Relaxed structures from a DFT study of the reaction N-HfCl3* + NH3 → N-HfCl2(NH2)* + HCl (co-reactant's ligand exchange; following N-H* + HfCl4 → N-HfCl3* + HCl; the grafted Hf is bonded to one N and three NH2 of the surface) on β-Si3N4(0001) with 6.0 NH2 and 6.0 NH per nm²

They can include metastable forms and reference structures, such as a clean host or a free molecule. Learned potentials proposed many of the starting structures, and made any amorphous part.

A slab (Cl2H46HfN70Si45), relaxed in r2SCAN+rVV10 with the first 60 atoms held:
164
Lattice="13.1581 0 0 -6.5791 11.3953 0 0 0 25" pbc="T T F"
H 10.907 0.976 6
H 6.859 1.361 6
H 1.971 1.461 6
H 4.328 4.775 6
H 0.28 5.159 6
H 8.55 5.26 6
H -2.251 8.573 6
H 6.859 8.958 6
H 1.971 9.058 6
H 4.546 1.866 6.36
H -0.657 2.727 6.36
H 9.268 3.005 6.359
H -2.033 5.664 6.36
H 5.922 6.525 6.36
H 2.69 6.803 6.359
H 4.546 9.463 6.36
H -0.657 10.323 6.36
H -3.89 10.602 6.359
N 8.772 0 7.197
Si 10.487 0.212 7.197
Si 7.731 1.378 7.197
Si 1.52 2.207 7.197
N -0.203 2.392 7.197
N 4.609 2.426 7.197
N 8.752 2.779 7.197
N 2.193 3.798 7.197
Si 3.908 4.011 7.197
Si 1.152 5.177 7.197
Si 8.099 6.006 7.197
N -1.97 6.225 7.197
N 6.376 6.19 7.197
N 2.173 6.577 7.197
N -4.386 7.597 7.197
Si -2.672 7.809 7.197
Si 7.731 8.975 7.197
Si 1.52 9.804 7.197
N -0.203 9.989 7.197
N 4.609 10.023 7.197
N -4.406 10.375 7.197
N 4.386 0 8.649
N 10.985 1.02 8.649
N 1.97 1.372 8.649
N 6.782 1.406 8.649
Si 5.059 1.591 8.649
Si -1.152 2.42 8.649
Si 9.251 3.586 8.649
N -2.193 3.798 8.649
N 4.406 4.818 8.649
N 0.203 5.205 8.649
N 8.549 5.171 8.649
Si -1.52 5.39 8.649
Si 5.427 6.218 8.649
Si 2.672 7.384 8.649
N 4.386 7.597 8.649
N -2.173 8.617 8.649
N 1.97 8.969 8.649
N 6.782 9.003 8.649
Si 5.059 9.188 8.649
Si -1.152 10.017 8.649
Si -3.908 11.183 8.649
N 8.774 0.003 10.111
Si 10.494 0.202 10.099
Si 7.738 1.388 10.094
Si 1.505 2.212 10.1
N -0.22 2.402 10.095
N 4.613 2.412 10.096
N 8.757 2.794 10.1
N 2.191 3.799 10.127
Si 3.911 3.998 10.102
Si 1.155 5.187 10.105
Si 8.086 6.004 10.103
N -1.958 6.216 10.101
N 6.36 6.185 10.096
N 2.185 6.583 10.093
N -4.383 7.593 10.121
Si -2.664 7.803 10.098
Si 7.739 8.979 10.097
Si 1.506 9.808 10.087
N -0.22 9.992 10.109
N 4.62 10.011 10.095
N -4.403 10.387 10.095
N 10.998 1.009 11.547
N 6.784 1.397 11.543
N -2.191 8.626 11.546
N 2 8.975 11.518
N 6.794 8.992 11.546
Si 5.079 9.173 11.547
Si -3.913 11.202 11.547
N 1.956 1.385 11.555
Si 5.066 1.581 11.555
Si -1.169 2.421 11.555
Si 9.234 3.601 11.57
N 4.411 4.791 11.56
N 0.216 5.216 11.563
N 8.53 5.176 11.558
Si -1.502 5.4 11.573
Si 5.419 6.194 11.56
Si 2.674 7.391 11.552
Si -1.143 10.009 11.604
N 4.381 -0.001 11.658
N 10.955 3.81 11.669
N 4.392 7.586 11.656
N -0.172 2.417 12.942
N 6.419 6.191 12.945
N 2.16 6.546 12.948
Si 1.533 9.817 12.942
N 4.606 10.059 12.933
N -4.449 10.332 12.92
Si 10.497 0.228 13.009
Si 7.73 1.321 12.983
Si 1.52 2.22 13.01
N 4.565 2.441 12.953
N 8.711 2.724 12.953
Si 3.9 4.022 13.029
Si 1.142 5.17 13.035
Si 8.114 5.998 13.026
N -1.99 6.297 12.955
Si -2.712 7.842 12.983
Si 7.703 8.955 13.016
N -0.159 9.961 12.99
N 8.752 7.596 13.148
N 2.222 11.384 13.081
N 2.195 3.798 13.172
H 4.138 1.804 13.625
H 9.466 2.677 13.637
H -0.509 3.092 13.628
H 2.905 6.511 13.643
H -2.362 5.666 13.664
H 6.051 6.825 13.651
H 4.343 9.431 13.683
H -3.932 10.611 13.742
N 6.763 1.113 14.425
N 10.86 1.106 14.442
N 4.327 4.926 14.435
N 0.16 5.071 14.448
N 8.698 5.2 14.433
N 2.014 1.373 14.452
H 5.951 1.717 14.479
N -2.238 8.706 14.455
N 6.753 8.904 14.455
N 1.823 9.135 14.505
H 8.391 4.259 14.628
H 5.308 5.077 14.617
H 1.432 0.581 14.697
H 11.811 1.361 14.657
H -0.384 5.886 14.701
H 1.678 8.15 14.681
H 6.166 9.691 14.687
H -3.04 9.116 14.923
H -1.905 8.003 15.126
Hf -0.441 10.14 15.091
H 2.474 9.537 15.164
H 10.331 0.856 15.267
H 7.315 1.255 15.272
H 2.073 1.992 15.251
H 3.839 4.659 15.278
H 0.677 4.77 15.265
H 8.753 5.756 15.274
H 7.214 8.534 15.274
H 3.672 0.072 15.437
N -2.043 11.15 15.862
Cl -0.259 8.034 16.51
H 4.693 0.319 16.69
Cl 1.044 11.068 16.91

A slab (Cl2H46HfN70Si45), relaxed in r2SCAN+rVV10 with the first 60 atoms held:
164
Lattice="13.1581 0 0 -6.5791 11.3953 0 0 0 25" pbc="T T F"
H 10.907 0.976 6
H 6.859 1.361 6
H 1.971 1.461 6
H 4.328 4.775 6
H 0.28 5.159 6
H 8.55 5.26 6
H -2.251 8.573 6
H 6.859 8.958 6
H 1.971 9.058 6
H 4.546 1.866 6.36
H -0.657 2.727 6.36
H 9.268 3.005 6.359
H -2.033 5.664 6.36
H 5.922 6.525 6.36
H 2.69 6.803 6.359
H 4.546 9.463 6.36
H -0.657 10.323 6.36
H -3.89 10.602 6.359
N 8.772 0 7.197
Si 10.487 0.212 7.197
Si 7.731 1.378 7.197
Si 1.52 2.207 7.197
N -0.203 2.392 7.197
N 4.609 2.426 7.197
N 8.752 2.779 7.197
N 2.193 3.798 7.197
Si 3.908 4.011 7.197
Si 1.152 5.177 7.197
Si 8.099 6.006 7.197
N -1.97 6.225 7.197
N 6.376 6.19 7.197
N 2.173 6.577 7.197
N -4.386 7.597 7.197
Si -2.672 7.809 7.197
Si 7.731 8.975 7.197
Si 1.52 9.804 7.197
N -0.203 9.989 7.197
N 4.609 10.023 7.197
N -4.406 10.375 7.197
N 4.386 0 8.649
N 10.985 1.02 8.649
N 1.97 1.372 8.649
N 6.782 1.406 8.649
Si 5.059 1.591 8.649
Si -1.152 2.42 8.649
Si 9.251 3.586 8.649
N -2.193 3.798 8.649
N 4.406 4.818 8.649
N 0.203 5.205 8.649
N 8.549 5.171 8.649
Si -1.52 5.39 8.649
Si 5.427 6.218 8.649
Si 2.672 7.384 8.649
N 4.386 7.597 8.649
N -2.173 8.617 8.649
N 1.97 8.969 8.649
N 6.782 9.003 8.649
Si 5.059 9.188 8.649
Si -1.152 10.017 8.649
Si -3.908 11.183 8.649
N 8.777 0.005 10.114
Si 10.497 0.205 10.102
Si 7.739 1.39 10.095
Si 1.508 2.21 10.107
N -0.22 2.402 10.102
N 4.614 2.415 10.095
N 8.76 2.795 10.103
N 2.191 3.799 10.125
Si 3.91 4.001 10.102
Si 1.154 5.186 10.106
Si 8.085 6.003 10.102
N -1.959 6.218 10.104
N 6.36 6.178 10.096
N 2.184 6.581 10.092
N 8.773 7.591 10.115
Si -2.669 7.803 10.093
Si 7.735 8.975 10.094
Si 1.511 9.811 10.085
N -0.215 9.995 10.1
N 4.617 10.011 10.095
N -4.406 10.383 10.097
N 6.783 1.395 11.544
Si 5.063 1.579 11.55
N -2.202 8.642 11.534
N 6.778 8.948 11.529
N 2.001 8.974 11.515
Si 5.072 9.163 11.541
N 4.376 0.002 11.636
N 11.001 1.013 11.552
N 1.961 1.388 11.57
Si -1.163 2.426 11.569
Si 9.238 3.603 11.573
N 4.412 4.789 11.562
N 0.215 5.226 11.564
N 8.535 5.178 11.558
Si -1.502 5.413 11.582
Si 5.422 6.191 11.561
Si 2.672 7.389 11.551
Si -1.146 10.022 11.582
Si -3.922 11.194 11.557
N -2.199 3.819 11.682
N 4.387 7.578 11.654
N 4.569 2.443 12.949
N 6.423 6.187 12.948
Si 1.529 9.817 12.935
N 4.603 10.054 12.924
N -4.488 10.354 12.937
Si 10.497 0.223 13.009
Si 7.73 1.32 12.983
Si 1.523 2.23 13.025
N -0.171 2.436 12.966
N 8.71 2.723 12.954
Si 3.896 4.022 13.03
Si 1.142 5.181 13.034
Si 8.12 6.007 13.021
N -1.974 6.324 12.971
N 2.156 6.559 12.954
Si -2.701 7.864 12.978
Si 7.693 8.956 12.999
N -0.161 9.978 12.962
N 2.193 3.813 13.147
N 8.76 7.606 13.134
N 2.221 11.381 13.085
H 9.464 2.674 13.639
H -0.501 3.149 13.619
H 2.906 6.516 13.642
H 4.306 1.8 13.69
H -2.344 5.696 13.684
H 6.055 6.823 13.653
H 4.391 9.433 13.696
H -4.719 11.042 13.672
H -3.042 9.69 14.159
N -2.348 8.951 14.348
N 6.781 1.115 14.444
N 10.864 1.098 14.442
N 4.323 4.912 14.443
N 8.714 5.215 14.429
N 6.736 8.906 14.439
N 1.859 1.296 14.452
H 6.014 1.769 14.545
N 0.166 5.08 14.451
N 1.761 9.123 14.507
H 11.816 1.363 14.634
H 8.411 4.274 14.627
H 5.301 5.071 14.631
H 1.626 8.129 14.641
H -0.371 5.896 14.718
H 6.199 9.728 14.672
H 2.796 1.123 14.812
Hf -0.482 10.127 15.043
H 1.246 1.513 15.227
H -2.636 8.483 15.205
H 7.243 8.578 15.25
H 2.423 9.497 15.173
H 10.357 0.832 15.276
H 7.373 1.2 15.272
H 3.828 4.638 15.281
H 0.683 4.756 15.259
H 8.777 5.772 15.269
N -2.079 11.329 15.71
H -2.916 10.886 16.077
H 4.763 0.637 16.395
Cl -0.507 8.026 16.394
Cl 1.004 11.003 16.913

A slab (Cl2H46HfN70Si45), relaxed in r2SCAN+rVV10 with the first 60 atoms held:
164
Lattice="13.1581 0 0 -6.5791 11.3953 0 0 0 25" pbc="T T F"
H 10.907 0.976 6
H 6.859 1.361 6
H 1.971 1.461 6
H 4.328 4.775 6
H 0.28 5.159 6
H 8.55 5.26 6
H -2.251 8.573 6
H 6.859 8.958 6
H 1.971 9.058 6
H 4.546 1.866 6.36
H -0.657 2.727 6.36
H 9.268 3.005 6.359
H -2.033 5.664 6.36
H 5.922 6.525 6.36
H 2.69 6.803 6.359
H 4.546 9.463 6.36
H -0.657 10.323 6.36
H -3.89 10.602 6.359
N 8.772 0 7.197
Si 10.487 0.212 7.197
Si 7.731 1.378 7.197
Si 1.52 2.207 7.197
N -0.203 2.392 7.197
N 4.609 2.426 7.197
N 8.752 2.779 7.197
N 2.193 3.798 7.197
Si 3.908 4.011 7.197
Si 1.152 5.177 7.197
Si 8.099 6.006 7.197
N -1.97 6.225 7.197
N 6.376 6.19 7.197
N 2.173 6.577 7.197
N -4.386 7.597 7.197
Si -2.672 7.809 7.197
Si 7.731 8.975 7.197
Si 1.52 9.804 7.197
N -0.203 9.989 7.197
N 4.609 10.023 7.197
N -4.406 10.375 7.197
N 4.386 0 8.649
N 10.985 1.02 8.649
N 1.97 1.372 8.649
N 6.782 1.406 8.649
Si 5.059 1.591 8.649
Si -1.152 2.42 8.649
Si 9.251 3.586 8.649
N -2.193 3.798 8.649
N 4.406 4.818 8.649
N 0.203 5.205 8.649
N 8.549 5.171 8.649
Si -1.52 5.39 8.649
Si 5.427 6.218 8.649
Si 2.672 7.384 8.649
N 4.386 7.597 8.649
N -2.173 8.617 8.649
N 1.97 8.969 8.649
N 6.782 9.003 8.649
Si 5.059 9.188 8.649
Si -1.152 10.017 8.649
Si -3.908 11.183 8.649
N 8.774 0.001 10.114
Si 10.495 0.201 10.101
Si 7.739 1.388 10.092
Si 1.504 2.21 10.106
N -0.222 2.401 10.097
N 4.614 2.416 10.092
N 8.756 2.794 10.101
N 2.191 3.799 10.121
Si 3.909 4 10.101
Si 1.155 5.185 10.105
Si 8.087 6.004 10.104
N -1.958 6.216 10.102
N 6.361 6.184 10.097
N 2.187 6.581 10.093
N -4.382 7.593 10.124
Si -2.663 7.802 10.098
Si 7.74 8.98 10.099
Si 1.507 9.807 10.086
N -0.218 9.992 10.105
N 4.621 10.009 10.098
N -4.404 10.387 10.095
N 6.782 1.395 11.538
Si 5.063 1.58 11.543
N -2.183 8.625 11.546
N 1.999 8.97 11.516
Si -3.919 11.208 11.547
N 4.378 0.003 11.641
N 10.989 1.008 11.55
N 1.95 1.388 11.563
Si -1.172 2.419 11.558
Si 9.233 3.599 11.572
N 4.415 4.786 11.561
N 0.216 5.216 11.561
N 8.529 5.175 11.562
Si -1.501 5.399 11.574
Si 5.422 6.19 11.563
Si 2.677 7.385 11.552
N 6.799 8.993 11.551
Si 5.082 9.171 11.55
Si -1.148 10.017 11.593
N 10.952 3.81 11.671
N 4.395 7.583 11.658
N -0.185 2.41 12.946
N 4.558 2.434 12.946
N 6.422 6.19 12.949
N 2.158 6.541 12.947
Si 1.532 9.809 12.936
N 4.602 10.057 12.934
N -4.419 10.319 12.92
Si 10.496 0.228 13.016
Si 7.725 1.313 12.977
Si 1.504 2.214 13.041
N 8.707 2.716 12.955
Si 3.889 4.017 13.025
Si 1.141 5.161 13.034
Si 8.118 5.998 13.03
N -1.981 6.302 12.957
Si -2.704 7.845 12.982
Si 7.716 8.959 13.018
N -0.16 9.981 12.978
N 2.192 3.793 13.146
N 2.216 11.377 13.095
N 8.759 7.595 13.158
H 4.183 1.772 13.62
H 9.466 2.66 13.635
H -0.532 3.069 13.643
H 2.904 6.501 13.642
H -2.344 5.671 13.671
H 6.051 6.823 13.654
H 4.368 9.433 13.697
H -3.929 10.637 13.748
N 6.719 1.137 14.411
H 5.931 1.779 14.39
N 4.319 4.905 14.438
N 8.703 5.196 14.435
N 10.852 1.099 14.452
N 1.792 1.413 14.532
N 0.171 5.062 14.452
N -2.228 8.712 14.467
N 6.763 8.919 14.457
N 1.775 9.101 14.498
H 1.262 0.559 14.639
H 8.407 4.25 14.623
H 5.297 5.063 14.628
H 1.634 8.106 14.623
H 11.798 1.36 14.682
H 6.181 9.708 14.693
H -0.356 5.869 14.752
H 2.709 1.263 14.937
H -3.064 9.114 14.881
H -1.931 8.002 15.146
Hf -0.437 10.194 15.057
H 0.641 4.643 15.243
H 2.436 9.468 15.169
H 10.31 0.85 15.27
H 7.264 1.327 15.253
H 3.819 4.637 15.275
H 8.752 5.746 15.28
H 7.212 8.534 15.276
N -2.112 11.284 15.688
H 4.688 0.725 16.221
H -2.849 10.827 16.217
Cl -0.349 8.22 16.629
Cl 1.142 11.142 16.811

A slab (Cl3H47HfN70Si45), relaxed in r2SCAN+rVV10 with the first 60 atoms held:
166
Lattice="13.1581 0 0 -6.5791 11.3953 0 0 0 25" pbc="T T F"
H 10.907 0.976 6
H 6.859 1.361 6
H 1.971 1.461 6
H 4.328 4.775 6
H 0.28 5.159 6
H 8.55 5.26 6
H -2.251 8.573 6
H 6.859 8.958 6
H 1.971 9.058 6
H 4.546 1.866 6.36
H -0.657 2.727 6.36
H 9.268 3.005 6.359
H -2.033 5.664 6.36
H 5.922 6.525 6.36
H 2.69 6.803 6.359
H 4.546 9.463 6.36
H -0.657 10.323 6.36
H -3.89 10.602 6.359
N 8.772 0 7.197
Si 10.487 0.212 7.197
Si 7.731 1.378 7.197
Si 1.52 2.207 7.197
N -0.203 2.392 7.197
N 4.609 2.426 7.197
N 8.752 2.779 7.197
N 2.193 3.798 7.197
Si 3.908 4.011 7.197
Si 1.152 5.177 7.197
Si 8.099 6.006 7.197
N -1.97 6.225 7.197
N 6.376 6.19 7.197
N 2.173 6.577 7.197
N -4.386 7.597 7.197
Si -2.672 7.809 7.197
Si 7.731 8.975 7.197
Si 1.52 9.804 7.197
N -0.203 9.989 7.197
N 4.609 10.023 7.197
N -4.406 10.375 7.197
N 4.386 0 8.649
N 10.985 1.02 8.649
N 1.97 1.372 8.649
N 6.782 1.406 8.649
Si 5.059 1.591 8.649
Si -1.152 2.42 8.649
Si 9.251 3.586 8.649
N -2.193 3.798 8.649
N 4.406 4.818 8.649
N 0.203 5.205 8.649
N 8.549 5.171 8.649
Si -1.52 5.39 8.649
Si 5.427 6.218 8.649
Si 2.672 7.384 8.649
N 4.386 7.597 8.649
N -2.173 8.617 8.649
N 1.97 8.969 8.649
N 6.782 9.003 8.649
Si 5.059 9.188 8.649
Si -1.152 10.017 8.649
Si -3.908 11.183 8.649
N 8.776 0.005 10.114
Si 10.497 0.204 10.102
Si 7.739 1.39 10.096
Si 1.506 2.211 10.107
N -0.222 2.402 10.101
N 4.614 2.415 10.096
N 8.757 2.796 10.104
N 2.191 3.8 10.123
Si 3.91 4.002 10.102
Si 1.154 5.185 10.105
Si 8.087 6.005 10.102
N -1.96 6.217 10.104
N 6.361 6.18 10.095
N 2.185 6.58 10.091
N -4.383 7.593 10.111
Si -2.668 7.802 10.093
Si 7.735 8.976 10.097
Si 1.511 9.812 10.08
N -0.213 9.998 10.1
N 4.617 10.01 10.098
N -4.404 10.386 10.097
N 6.782 1.39 11.546
Si 2.679 7.384 11.547
N -2.192 8.638 11.53
N 2.006 8.97 11.506
N 6.785 8.956 11.536
Si 5.079 9.165 11.546
N 4.377 0.003 11.643
N 10.992 1.013 11.553
N 1.958 1.395 11.57
Si 5.064 1.58 11.551
Si -1.172 2.427 11.564
Si 9.229 3.605 11.577
N 4.416 4.79 11.561
N 0.214 5.224 11.562
N 8.535 5.181 11.559
Si -1.505 5.411 11.582
Si 5.428 6.192 11.564
Si -1.149 10.02 11.579
Si -3.925 11.202 11.556
N 10.951 3.819 11.681
N 4.392 7.579 11.655
Si 1.536 9.818 12.915
N 4.605 10.056 12.929
N -4.477 10.363 12.936
Si 10.496 0.225 13.014
Si 7.722 1.319 12.992
Si 1.507 2.237 13.025
N -0.186 2.433 12.961
N 4.567 2.443 12.951
N 8.694 2.728 12.96
Si 3.896 4.024 13.028
Si 1.141 5.176 13.031
Si 8.127 6.017 13.023
N 6.427 6.192 12.951
N -1.967 6.322 12.972
N 2.162 6.554 12.953
Si -2.692 7.864 12.978
Si 7.707 8.965 13.008
N -0.158 9.963 12.964
N 2.195 3.811 13.139
N -4.386 7.613 13.115
N 2.218 11.378 13.089
H -0.511 3.145 13.617
H 2.925 6.485 13.627
H 4.286 1.805 13.686
H 9.439 2.695 13.657
H -2.349 5.699 13.684
H 6.066 6.831 13.657
H 4.462 9.449 13.726
H -4.633 11.043 13.696
H -2.952 9.742 14.075
N -2.324 8.962 14.333
N 6.765 1.082 14.444
N 10.845 1.099 14.45
N 4.317 4.917 14.439
N 0.166 5.067 14.446
N 8.726 5.25 14.442
N 1.813 1.324 14.461
H 1.614 8.059 14.504
N 6.778 8.898 14.465
N 1.714 9.069 14.479
H 11.784 1.402 14.647
H 6.005 1.736 14.586
H 5.295 5.085 14.622
H 8.397 4.329 14.688
H -0.385 5.872 14.716
H 6.26 9.727 14.722
H 2.678 1.324 14.986
Hf -0.419 10.034 15.042
H 1.035 1.256 15.101
H -2.783 8.573 15.165
H 7.359 8.599 15.243
H 2.391 9.385 15.16
H 10.336 0.827 15.281
H 7.356 1.128 15.277
H 3.832 4.631 15.279
H 0.678 4.733 15.252
H 8.795 5.854 15.251
Cl -2.205 11.389 16.112
Cl -0.469 7.961 16.389
Cl 1.156 10.899 16.838
N -3.886 8.293 16.986
H -3.781 9.294 17.131
H -3.003 7.893 17.296
H -4.591 7.978 17.643

A slab (Cl3H47HfN70Si45), relaxed in r2SCAN+rVV10 with the first 60 atoms held:
166
Lattice="13.1581 0 0 -6.5791 11.3953 0 0 0 25" pbc="T T F"
H 10.907 0.976 6
H 6.859 1.361 6
H 1.971 1.461 6
H 4.328 4.775 6
H 0.28 5.159 6
H 8.55 5.26 6
H -2.251 8.573 6
H 6.859 8.958 6
H 1.971 9.058 6
H 4.546 1.866 6.36
H -0.657 2.727 6.36
H 9.268 3.005 6.359
H -2.033 5.664 6.36
H 5.922 6.525 6.36
H 2.69 6.803 6.359
H 4.546 9.463 6.36
H -0.657 10.323 6.36
H -3.89 10.602 6.359
N 8.772 0 7.197
Si 10.487 0.212 7.197
Si 7.731 1.378 7.197
Si 1.52 2.207 7.197
N -0.203 2.392 7.197
N 4.609 2.426 7.197
N 8.752 2.779 7.197
N 2.193 3.798 7.197
Si 3.908 4.011 7.197
Si 1.152 5.177 7.197
Si 8.099 6.006 7.197
N -1.97 6.225 7.197
N 6.376 6.19 7.197
N 2.173 6.577 7.197
N -4.386 7.597 7.197
Si -2.672 7.809 7.197
Si 7.731 8.975 7.197
Si 1.52 9.804 7.197
N -0.203 9.989 7.197
N 4.609 10.023 7.197
N -4.406 10.375 7.197
N 4.386 0 8.649
N 10.985 1.02 8.649
N 1.97 1.372 8.649
N 6.782 1.406 8.649
Si 5.059 1.591 8.649
Si -1.152 2.42 8.649
Si 9.251 3.586 8.649
N -2.193 3.798 8.649
N 4.406 4.818 8.649
N 0.203 5.205 8.649
N 8.549 5.171 8.649
Si -1.52 5.39 8.649
Si 5.427 6.218 8.649
Si 2.672 7.384 8.649
N 4.386 7.597 8.649
N -2.173 8.617 8.649
N 1.97 8.969 8.649
N 6.782 9.003 8.649
Si 5.059 9.188 8.649
Si -1.152 10.017 8.649
Si -3.908 11.183 8.649
N 8.772 0.002 10.114
Si 10.494 0.201 10.101
Si 7.737 1.389 10.095
Si 1.502 2.21 10.103
N -0.224 2.401 10.096
N 4.615 2.416 10.093
N 8.753 2.794 10.103
N 2.191 3.799 10.125
Si 3.911 4.001 10.102
Si 1.155 5.185 10.104
Si 8.088 6.005 10.105
N -1.961 6.214 10.1
N 6.363 6.187 10.096
N 2.187 6.58 10.092
N -4.381 7.595 10.122
Si -2.663 7.802 10.098
Si 7.741 8.983 10.102
Si 1.507 9.81 10.081
N -0.217 9.995 10.106
N 4.621 10.01 10.099
N -4.401 10.39 10.098
N 6.78 1.395 11.544
Si 2.685 7.385 11.547
N -2.174 8.624 11.544
N 2.003 8.968 11.507
N 4.38 0.005 11.649
N 10.986 1.006 11.551
N 1.946 1.386 11.558
Si 5.061 1.586 11.552
Si -1.176 2.417 11.555
Si 9.225 3.598 11.578
N 4.416 4.795 11.559
N 0.213 5.218 11.559
N 8.528 5.176 11.563
Si -1.507 5.392 11.569
Si 5.428 6.195 11.563
N 6.804 9.003 11.557
Si 5.087 9.175 11.553
Si -1.147 10.019 11.593
Si -3.917 11.209 11.554
N 10.946 3.805 11.669
N 4.399 7.587 11.654
N -0.182 2.414 12.937
N 6.427 6.205 12.949
N 2.165 6.546 12.946
Si 1.541 9.815 12.917
N 4.602 10.056 12.936
N -4.416 10.335 12.935
Si 10.499 0.227 13.02
Si 7.717 1.312 12.988
Si 1.509 2.223 13.022
N 4.552 2.438 12.95
N 8.695 2.719 12.966
Si 3.894 4.023 13.023
Si 1.139 5.169 13.029
Si 8.123 6.011 13.029
N -1.988 6.288 12.951
Si -2.694 7.841 12.979
Si 7.723 8.967 13.029
N -0.153 9.98 12.979
N -4.386 7.605 13.139
N 2.218 11.378 13.098
N 2.19 3.804 13.159
H 4.063 1.803 13.585
H -0.532 3.062 13.641
H 2.924 6.478 13.625
H 9.45 2.676 13.651
H -2.386 5.661 13.651
H 6.067 6.846 13.652
H 4.462 9.448 13.733
H -3.849 10.568 13.742
N 6.695 1.098 14.41
N 2.022 1.428 14.444
H 5.867 1.69 14.374
N 4.321 4.932 14.426
N 0.165 5.079 14.447
N 8.713 5.227 14.444
N 10.857 1.096 14.456
H 1.597 8.054 14.503
N -2.168 8.672 14.458
N 6.791 8.904 14.481
N 1.72 9.062 14.48
H 5.302 5.098 14.597
H 1.669 0.53 14.728
H 11.811 1.326 14.687
H 8.393 4.296 14.662
H -0.42 5.865 14.688
H 6.261 9.729 14.726
H -2.987 8.972 14.988
H -1.791 7.932 15.058
H 2.419 9.355 15.15
Hf -0.362 10.141 15.062
H 2.313 1.975 15.238
H 10.315 0.837 15.271
H 7.201 1.324 15.266
H 3.853 4.641 15.274
H 0.667 4.768 15.267
H 8.737 5.815 15.268
H 7.363 8.613 15.272
Cl -2.251 11.304 16.078
Cl -0.319 8.192 16.67
Cl 1.285 11.076 16.737
N -4.084 8.483 17.011
H -3.179 8.073 17.227
H -3.958 9.475 17.19
H 8.437 8.145 17.725

A slab (Cl3H47HfN70Si45), relaxed in r2SCAN+rVV10 with the first 60 atoms held:
166
Lattice="13.1581 0 0 -6.5791 11.3953 0 0 0 25" pbc="T T F"
H 10.907 0.976 6
H 6.859 1.361 6
H 1.971 1.461 6
H 4.328 4.775 6
H 0.28 5.159 6
H 8.55 5.26 6
H -2.251 8.573 6
H 6.859 8.958 6
H 1.971 9.058 6
H 4.546 1.866 6.36
H -0.657 2.727 6.36
H 9.268 3.005 6.359
H -2.033 5.664 6.36
H 5.922 6.525 6.36
H 2.69 6.803 6.359
H 4.546 9.463 6.36
H -0.657 10.323 6.36
H -3.89 10.602 6.359
N 8.772 0 7.197
Si 10.487 0.212 7.197
Si 7.731 1.378 7.197
Si 1.52 2.207 7.197
N -0.203 2.392 7.197
N 4.609 2.426 7.197
N 8.752 2.779 7.197
N 2.193 3.798 7.197
Si 3.908 4.011 7.197
Si 1.152 5.177 7.197
Si 8.099 6.006 7.197
N -1.97 6.225 7.197
N 6.376 6.19 7.197
N 2.173 6.577 7.197
N -4.386 7.597 7.197
Si -2.672 7.809 7.197
Si 7.731 8.975 7.197
Si 1.52 9.804 7.197
N -0.203 9.989 7.197
N 4.609 10.023 7.197
N -4.406 10.375 7.197
N 4.386 0 8.649
N 10.985 1.02 8.649
N 1.97 1.372 8.649
N 6.782 1.406 8.649
Si 5.059 1.591 8.649
Si -1.152 2.42 8.649
Si 9.251 3.586 8.649
N -2.193 3.798 8.649
N 4.406 4.818 8.649
N 0.203 5.205 8.649
N 8.549 5.171 8.649
Si -1.52 5.39 8.649
Si 5.427 6.218 8.649
Si 2.672 7.384 8.649
N 4.386 7.597 8.649
N -2.173 8.617 8.649
N 1.97 8.969 8.649
N 6.782 9.003 8.649
Si 5.059 9.188 8.649
Si -1.152 10.017 8.649
Si -3.908 11.183 8.649
N 8.773 0.003 10.113
Si 10.494 0.202 10.1
Si 7.736 1.389 10.095
Si 1.503 2.211 10.102
N -0.223 2.403 10.096
N 4.614 2.414 10.093
N 8.753 2.796 10.103
N 2.191 3.799 10.119
Si 3.91 4 10.101
Si 1.155 5.184 10.104
Si 8.088 6.005 10.104
N -1.962 6.214 10.102
N 6.364 6.188 10.094
N 2.187 6.58 10.091
N -4.381 7.595 10.125
Si -2.663 7.802 10.1
Si 7.741 8.981 10.1
Si 1.507 9.81 10.079
N -0.218 9.993 10.107
N 4.622 10.011 10.098
N -4.4 10.387 10.098
N 10.987 1.011 11.549
N 6.779 1.393 11.543
Si 2.685 7.383 11.547
N 2.009 8.969 11.502
Si 5.086 9.174 11.55
N 1.949 1.387 11.556
Si 5.059 1.585 11.552
Si -1.173 2.42 11.557
Si 9.226 3.598 11.578
N 4.417 4.795 11.555
N 0.212 5.222 11.559
N 8.528 5.178 11.564
Si -1.506 5.397 11.573
Si 5.426 6.195 11.56
N -2.181 8.624 11.55
N 6.802 8.996 11.553
Si -1.146 10.016 11.597
Si -3.918 11.209 11.553
N 4.38 0.001 11.652
N 10.947 3.808 11.674
N 4.4 7.587 11.653
N -0.181 2.409 12.941
N 4.556 2.438 12.95
N 6.423 6.201 12.947
N 2.165 6.55 12.948
Si 1.551 9.817 12.91
N 4.601 10.06 12.93
N -4.435 10.343 12.935
Si 10.499 0.231 13.015
Si 7.715 1.312 12.987
Si 1.513 2.227 13.019
N 8.694 2.718 12.964
Si 3.896 4.025 13.022
Si 1.143 5.17 13.028
Si 8.118 6.007 13.03
N -1.986 6.294 12.959
Si -2.698 7.842 12.988
Si 7.717 8.968 13.025
N -0.146 9.967 12.98
N 2.192 3.806 13.127
N 2.219 11.382 13.091
N 8.764 7.605 13.159
H 4.069 1.807 13.59
H 9.453 2.667 13.646
H -0.522 3.068 13.64
H 2.923 6.472 13.629
H -2.36 5.662 13.667
H 6.047 6.826 13.655
H 4.438 9.447 13.719
H -3.959 10.674 13.765
N 6.699 1.087 14.412
H 5.869 1.676 14.384
N 4.302 4.916 14.44
N 8.701 5.204 14.437
N 10.855 1.099 14.453
N 2.042 1.46 14.454
N 0.181 5.066 14.453
H 1.646 8.068 14.516
N -2.194 8.703 14.462
N 6.759 8.92 14.463
N 1.759 9.076 14.472
H 8.389 4.264 14.625
H 5.286 5.069 14.611
H 11.805 1.348 14.679
H -0.361 5.873 14.731
H 6.232 9.743 14.717
H 1.612 0.626 14.817
H -2.985 9.192 14.871
H 2.453 9.392 15.136
Hf -0.336 10.104 15.064
H 2.357 2.069 15.2
H 0.71 4.732 15.25
H -1.956 7.991 15.159
H 10.316 0.841 15.27
H 7.209 1.307 15.268
H 3.856 4.512 15.261
H 8.742 5.758 15.28
H 7.229 8.537 15.271
Cl -2.229 11.249 16.122
Cl -0.252 8.112 16.579
Cl 1.281 11.06 16.755
H 3.841 2.234 17
N 3.289 3.088 17.022
H 2.474 2.878 17.589
H 3.826 3.759 17.561
